Relaxed structures from a DFT study of Si at the coincidence interface of Cu(111) with β-Si3N4(0001)

They can include metastable forms and reference structures, such as a clean host or a free molecule. Learned potentials proposed many of the starting structures, and made any amorphous part.

A slab (Cu59N32Si25), relaxed in r2SCAN with the first 23 atoms held:
116
Lattice="7.5849 0 0 -3.7924 6.5687 0 0 0 37.65" pbc="T T F"
N 2.398 0.211 15.464
N 6.218 1.977 15.464
Si 0.215 2.674 15.516
N 0.006 4.386 15.549
N 2.779 4.402 15.464
Si -1.581 5.061 15.516
Si 1.384 5.423 15.516
Si 2.376 1.151 16.909
Si 5.415 1.488 16.909
N 1.024 2.183 16.947
N 3.798 2.197 16.91
Si 3.604 3.951 16.909
N -2.411 4.607 16.947
N 1.406 6.37 16.947
Cu 0.073 2.856 18.585
Cu -1.353 5.094 18.585
Cu 1.298 5.21 18.585
Cu 3.698 0.677 18.944
Cu 5.165 2.87 18.944
Cu 2.532 3.043 18.944
Cu 1.276 0.68 18.962
Cu 6.373 0.77 18.962
Cu 3.747 5.14 18.962
N 0.006 4.386 6.497
N 2.367 0.26 6.712
N 6.191 1.925 6.712
N 2.837 4.405 6.712
Si -0.025 2.71 6.966
Si 1.473 5.197 6.967
Si -1.43 5.251 6.967
Si 2.403 1.184 8.116
Si 5.373 1.495 8.116
Si 3.619 3.911 8.116
N 3.798 2.196 8.156
N 1.031 2.269 8.218
N -2.34 4.557 8.218
N 1.327 6.332 8.218
N 2.35 0.248 9.64
N 6.21 1.916 9.64
N 0.006 4.386 9.645
N 2.835 4.425 9.64
Si 0.184 2.659 9.695
Si -1.579 5.095 9.695
Si 1.413 5.404 9.695
Si 2.412 1.17 11.1
Si 5.38 1.509 11.101
N 1.013 2.193 11.131
N 3.798 2.196 11.111
Si 3.603 3.91 11.1
N -2.397 4.611 11.131
N 1.402 6.355 11.131
N 2.387 0.226 12.563
N 6.211 1.96 12.563
Si 0.203 2.672 12.588
N 0.006 4.386 12.589
N 2.797 4.404 12.563
Si -1.577 5.072 12.588
Si 1.392 5.414 12.588
Si 2.409 1.169 14.017
Si 5.383 1.507 14.017
N 1.01 2.185 14.038
N 3.798 2.196 14.044
Si 3.603 3.913 14.017
N -2.403 4.617 14.038
N 1.41 6.357 14.037
Cu 0.004 4.385 20.648
Cu -1.217 2.214 20.939
Cu 1.264 2.208 20.927
Cu -2.514 4.382 20.927
Cu 2.493 4.414 20.941
Cu -1.268 6.527 20.938
Cu 1.258 6.567 20.926
Cu 0.005 0.006 20.983
Cu 3.795 2.196 20.96
Cu -0.002 1.475 23.007
Cu 2.519 1.456 22.988
Cu 5.063 1.47 22.989
Cu -1.251 3.668 22.955
Cu 1.242 3.667 22.961
Cu 3.782 3.669 22.99
Cu -2.527 5.841 23.01
Cu -0.003 5.828 22.953
Cu 2.518 5.848 23.005
Cu 3.783 0.731 25.03
Cu 2.508 2.93 25.032
Cu 5.05 2.94 25.031
Cu 1.246 0.741 25.064
Cu 6.311 0.737 25.064
Cu -0.013 2.938 25.055
Cu -1.267 5.113 25.055
Cu 1.244 5.121 25.052
Cu 3.783 5.126 25.063
Cu 2.51 0.004 27.106
Cu 5.036 0.01 27.11
Cu 7.573 0.009 27.146
Cu 1.242 2.21 27.113
Cu 3.777 2.199 27.073
Cu 6.302 2.206 27.102
Cu -2.537 4.397 27.116
Cu 2.504 4.394 27.101
Cu -0.005 4.383 27.159
Cu 2.492 1.459 29.113
Cu 5.032 1.474 29.137
Cu 3.77 3.677 29.112
Cu -0.043 1.507 29.171
Cu -1.268 3.673 29.197
Cu -2.527 5.839 29.235
Cu -0.023 5.829 29.194
Cu 2.47 5.852 29.168
Cu 1.249 3.661 29.303
Cu 6.295 0.74 31.133
Cu 3.768 0.778 31.137
Cu 4.997 2.912 31.139
Cu 1.221 0.84 31.155
Si 2.626 2.851 31.151
Cu 3.671 5.083 31.152

A slab (Cu59N32Si25), relaxed in r2SCAN with the first 23 atoms held:
116
Lattice="7.5849 0 0 -3.7924 6.5687 0 0 0 37.65" pbc="T T F"
N 2.398 0.211 15.464
N 6.218 1.977 15.464
Si 0.215 2.674 15.516
N 0.006 4.386 15.549
N 2.779 4.402 15.464
Si -1.581 5.061 15.516
Si 1.384 5.423 15.516
Si 2.376 1.151 16.909
Si 5.415 1.488 16.909
N 1.024 2.183 16.947
N 3.798 2.197 16.91
Si 3.604 3.951 16.909
N -2.411 4.607 16.947
N 1.406 6.37 16.947
Cu 0.073 2.856 18.585
Cu -1.353 5.094 18.585
Cu 1.298 5.21 18.585
Cu 3.698 0.677 18.944
Cu 5.165 2.87 18.944
Cu 2.532 3.043 18.944
Cu 1.276 0.68 18.962
Cu 6.373 0.77 18.962
Cu 3.747 5.14 18.962
N 0.006 4.386 6.495
N 2.366 0.26 6.711
N 6.192 1.925 6.711
N 2.837 4.405 6.711
Si -0.025 2.71 6.966
Si 1.473 5.198 6.965
Si -1.431 5.251 6.965
Si 2.404 1.184 8.115
Si 5.373 1.495 8.115
Si 3.619 3.911 8.115
N 3.798 2.197 8.154
N 1.031 2.269 8.217
N -2.34 4.557 8.217
N 1.326 6.332 8.217
N 2.35 0.248 9.639
N 6.21 1.916 9.639
N 0.006 4.386 9.644
N 2.835 4.425 9.639
Si 0.184 2.659 9.694
Si -1.579 5.096 9.694
Si 1.413 5.404 9.694
Si 2.412 1.171 11.1
Si 5.38 1.509 11.1
N 1.013 2.192 11.131
N 3.798 2.197 11.109
Si 3.603 3.911 11.099
N -2.397 4.611 11.131
N 1.402 6.355 11.131
N 2.387 0.226 12.562
N 6.21 1.96 12.562
Si 0.203 2.672 12.587
N 0.006 4.386 12.589
N 2.797 4.404 12.562
Si -1.577 5.073 12.587
Si 1.392 5.414 12.587
Si 2.409 1.169 14.017
Si 5.383 1.508 14.016
N 1.01 2.185 14.037
N 3.798 2.197 14.043
Si 3.603 3.913 14.016
N -2.403 4.617 14.037
N 1.41 6.357 14.037
Cu 0.005 4.386 20.651
Cu 5.052 0 20.926
Cu -1.215 2.214 20.939
Cu 1.266 2.208 20.926
Cu -2.512 4.383 20.926
Cu 2.495 4.416 20.94
Cu -1.267 6.527 20.939
Cu 0.007 0.006 20.982
Cu 3.797 2.197 20.958
Cu 0.001 1.476 23.006
Cu 2.52 1.46 22.987
Cu 5.066 1.472 22.99
Cu -1.251 3.67 22.956
Cu 1.244 3.669 22.953
Cu 3.783 3.673 22.989
Cu -2.528 5.844 23.011
Cu -0.002 5.832 22.955
Cu 2.521 5.852 23.005
Cu 3.783 0.741 25.034
Cu -0.01 2.941 25.044
Cu 2.51 2.934 25.034
Cu 5.046 2.944 25.035
Cu -1.273 5.121 25.045
Cu 1.246 5.127 25.042
Cu 6.313 0.741 25.066
Cu 1.245 0.75 25.073
Cu 3.78 5.131 25.073
Cu 2.521 0.011 27.1
Cu 5.047 0.022 27.112
Cu 1.247 2.22 27.122
Cu 3.791 2.2 27.092
Cu 6.306 2.203 27.101
Cu -2.531 4.395 27.11
Cu -0.018 4.399 27.109
Cu 2.503 4.396 27.109
Cu 7.572 0.017 27.161
Cu 2.502 1.448 29.125
Cu 5.062 1.47 29.148
Cu 3.792 3.694 29.124
Cu -0.001 1.528 29.219
Cu -1.243 3.672 29.217
Si 1.206 3.699 29.154
Cu -2.508 5.838 29.181
Cu -0.004 5.823 29.218
Cu 2.477 5.822 29.22
Cu 3.767 0.82 31.138
Cu 4.974 2.917 31.135
Cu 2.482 2.954 31.051
Cu 1.269 0.713 31.156
Cu 6.308 0.751 31.151
Cu 3.814 5.13 31.154

A slab (Cu60N32Si25), relaxed in r2SCAN with the first 23 atoms held:
117
Lattice="7.5849 0 0 -3.7924 6.5687 0 0 0 37.65" pbc="T T F"
N 2.398 0.211 15.464
N 6.218 1.977 15.464
Si 0.215 2.674 15.516
N 0.006 4.386 15.549
N 2.779 4.402 15.464
Si -1.581 5.061 15.516
Si 1.384 5.423 15.516
Si 2.376 1.151 16.909
Si 5.415 1.488 16.909
N 1.024 2.183 16.947
N 3.798 2.197 16.91
Si 3.604 3.951 16.909
N -2.411 4.607 16.947
N 1.406 6.37 16.947
Cu 0.073 2.856 18.585
Cu -1.353 5.094 18.585
Cu 1.298 5.21 18.585
Cu 3.698 0.677 18.944
Cu 5.165 2.87 18.944
Cu 2.532 3.043 18.944
Cu 1.276 0.68 18.962
Cu 6.373 0.77 18.962
Cu 3.747 5.14 18.962
Si 6.612 0.966 5.446
N -0.054 4.645 6.426
Si 1.492 5.644 6.627
N 2.234 0.382 6.709
N -0.928 2.022 6.821
N 2.266 4.086 6.886
Si -1.491 5.361 6.919
Si 0.627 3.179 7.044
N 3.907 2.188 8.074
Si 3.499 3.853 8.121
N -2.471 4.629 8.122
Si 2.465 1.188 8.16
Si 5.535 1.583 8.163
N 1.501 6.432 8.2
N 1.146 2.27 8.399
N 0.001 4.423 9.545
N 2.407 0.236 9.649
N 2.815 4.413 9.647
Si -1.611 5.093 9.639
Si 1.427 5.453 9.622
N 6.245 2.011 9.693
Si 0.233 2.703 9.75
Si 2.425 1.171 11.109
Si 5.39 1.521 11.111
N 3.806 2.204 11.092
Si 3.601 3.919 11.097
N -2.399 4.624 11.102
N 1.424 6.364 11.106
N 1.033 2.202 11.18
N 2.396 0.226 12.566
N 6.21 1.968 12.576
Si 0.205 2.676 12.61
N 0.01 4.391 12.563
N 2.805 4.412 12.56
Si -1.575 5.075 12.571
Si 1.399 5.422 12.567
Si 2.412 1.169 14.02
Si 5.38 1.505 14.022
N 1.014 2.187 14.05
N 3.798 2.199 14.04
Si 3.606 3.918 14.015
N -2.397 4.619 14.028
N 1.409 6.354 14.031
Cu 0.005 4.387 20.654
Cu -1.215 2.215 20.94
Cu 1.266 2.21 20.926
Cu -2.511 4.383 20.926
Cu 2.494 4.416 20.94
Cu -1.267 6.528 20.94
Cu 1.258 6.567 20.927
Cu 0.004 0.008 20.981
Cu 3.797 2.197 20.958
Cu 0.002 1.477 23.006
Cu 2.522 1.46 22.987
Cu 5.067 1.471 22.989
Cu -1.251 3.67 22.96
Cu 1.245 3.67 22.956
Cu 3.783 3.669 22.988
Cu -2.527 5.843 23.007
Cu -0.002 5.832 22.959
Cu 2.52 5.85 23.005
Cu 3.792 0.737 25.037
Cu -0.002 2.937 25.05
Cu 2.516 2.931 25.035
Cu 5.053 2.938 25.037
Cu 1.253 5.121 25.049
Cu 1.254 0.742 25.062
Cu 6.319 0.737 25.062
Cu -1.266 5.116 25.051
Cu 3.79 5.125 25.061
Cu 2.519 0.012 27.103
Cu 5.047 0.011 27.11
Cu 7.575 0.013 27.141
Cu -1.272 2.205 27.1
Cu 1.253 2.206 27.111
Cu 3.782 2.203 27.096
Cu -2.535 4.395 27.112
Cu -0.01 4.392 27.124
Cu 2.517 4.394 27.1
Cu 2.497 1.465 29.137
Cu 5.06 1.467 29.137
Cu 3.777 3.685 29.137
Cu -0.016 1.512 29.185
Cu -1.263 3.674 29.186
Cu 1.235 3.676 29.188
Cu -2.512 5.839 29.184
Cu -0.015 5.836 29.186
Cu 2.483 5.835 29.187
Cu 1.248 0.745 31.134
Cu 6.308 0.743 31.136
Cu 3.779 0.787 31.123
Cu 2.554 2.912 31.124
Cu 5.005 2.912 31.123
Cu 3.782 5.127 31.135

A slab (Cu60N32Si25), relaxed in r2SCAN with the first 23 atoms held:
117
Lattice="7.5849 0 0 -3.7924 6.5687 0 0 0 37.65" pbc="T T F"
N 2.398 0.211 15.464
N 6.218 1.977 15.464
Si 0.215 2.674 15.516
N 0.006 4.386 15.549
N 2.779 4.402 15.464
Si -1.581 5.061 15.516
Si 1.384 5.423 15.516
Si 2.376 1.151 16.909
Si 5.415 1.488 16.909
N 1.024 2.183 16.947
N 3.798 2.197 16.91
Si 3.604 3.951 16.909
N -2.411 4.607 16.947
N 1.406 6.37 16.947
Cu 0.073 2.856 18.585
Cu -1.353 5.094 18.585
Cu 1.298 5.21 18.585
Cu 3.698 0.677 18.944
Cu 5.165 2.87 18.944
Cu 2.532 3.043 18.944
Cu 1.276 0.68 18.962
Cu 6.373 0.77 18.962
Cu 3.747 5.14 18.962
Si 1.321 0.375 5.447
N 0.259 4.308 6.429
Si 0.351 2.47 6.627
N 3.008 4.458 6.709
N -1.577 6.377 6.821
N -1.386 2.578 6.886
Si 1.598 5.195 6.919
Si -1.352 4.451 7.044
Si 5.38 1.627 8.121
N 3.736 2.106 8.075
N 1.453 6.409 8.122
Si 2.398 0.999 8.164
N 1.029 2.068 8.2
Si 3.591 3.855 8.16
N -2.398 4.456 8.399
N 0.039 4.371 9.547
N 6.208 1.94 9.647
Si 0.218 2.622 9.623
N 2.795 4.382 9.65
Si 1.425 5.432 9.64
N 2.414 0.171 9.694
Si -1.566 5.031 9.751
Si 2.416 1.156 11.111
Si 5.388 1.506 11.097
N 1.009 2.169 11.107
N 3.8 2.186 11.093
Si 3.596 3.898 11.11
N 1.413 6.349 11.103
N -2.4 4.589 11.18
N 2.394 0.222 12.577
N 6.213 1.949 12.561
Si 0.206 2.662 12.567
N 0.007 4.38 12.564
N 2.793 4.396 12.566
Si -1.575 5.069 12.611
Si 1.392 5.41 12.571
Si 2.409 1.172 14.022
Si 5.385 1.503 14.015
N 1.009 2.187 14.031
N 3.801 2.196 14.04
Si 3.602 3.911 14.02
N -2.403 4.613 14.05
N 1.409 6.351 14.028
Cu 0.005 4.387 20.654
Cu -1.215 2.215 20.94
Cu 1.266 2.21 20.926
Cu -2.511 4.383 20.927
Cu 2.495 4.416 20.939
Cu -1.267 6.528 20.94
Cu 1.258 6.567 20.927
Cu 0.004 0.008 20.981
Cu 3.797 2.197 20.958
Cu 0.002 1.477 23.006
Cu 2.522 1.46 22.987
Cu 5.067 1.471 22.989
Cu -1.251 3.67 22.96
Cu 1.245 3.669 22.956
Cu 3.783 3.669 22.988
Cu -2.527 5.843 23.007
Cu -0.002 5.831 22.959
Cu 2.52 5.85 23.005
Cu 3.792 0.737 25.037
Cu -0.002 2.937 25.049
Cu 2.516 2.93 25.035
Cu 5.053 2.938 25.036
Cu 1.253 5.12 25.049
Cu 1.254 0.742 25.061
Cu 6.319 0.737 25.062
Cu -1.266 5.116 25.051
Cu 3.79 5.125 25.061
Cu 2.519 0.011 27.103
Cu 5.047 0.011 27.11
Cu 7.575 0.013 27.141
Cu -1.272 2.205 27.1
Cu 1.253 2.206 27.111
Cu 3.782 2.202 27.096
Cu -2.535 4.394 27.112
Cu -0.01 4.392 27.124
Cu 2.517 4.394 27.1
Cu 2.497 1.465 29.137
Cu 5.06 1.466 29.137
Cu 3.777 3.684 29.137
Cu -0.016 1.512 29.185
Cu -1.263 3.674 29.186
Cu 1.235 3.676 29.188
Cu -2.512 5.839 29.184
Cu -0.015 5.836 29.186
Cu 2.483 5.834 29.186
Cu 1.248 0.745 31.134
Cu 6.308 0.742 31.135
Cu 3.779 0.787 31.123
Cu 2.553 2.912 31.123
Cu 5.005 2.912 31.122
Cu 3.781 5.126 31.135
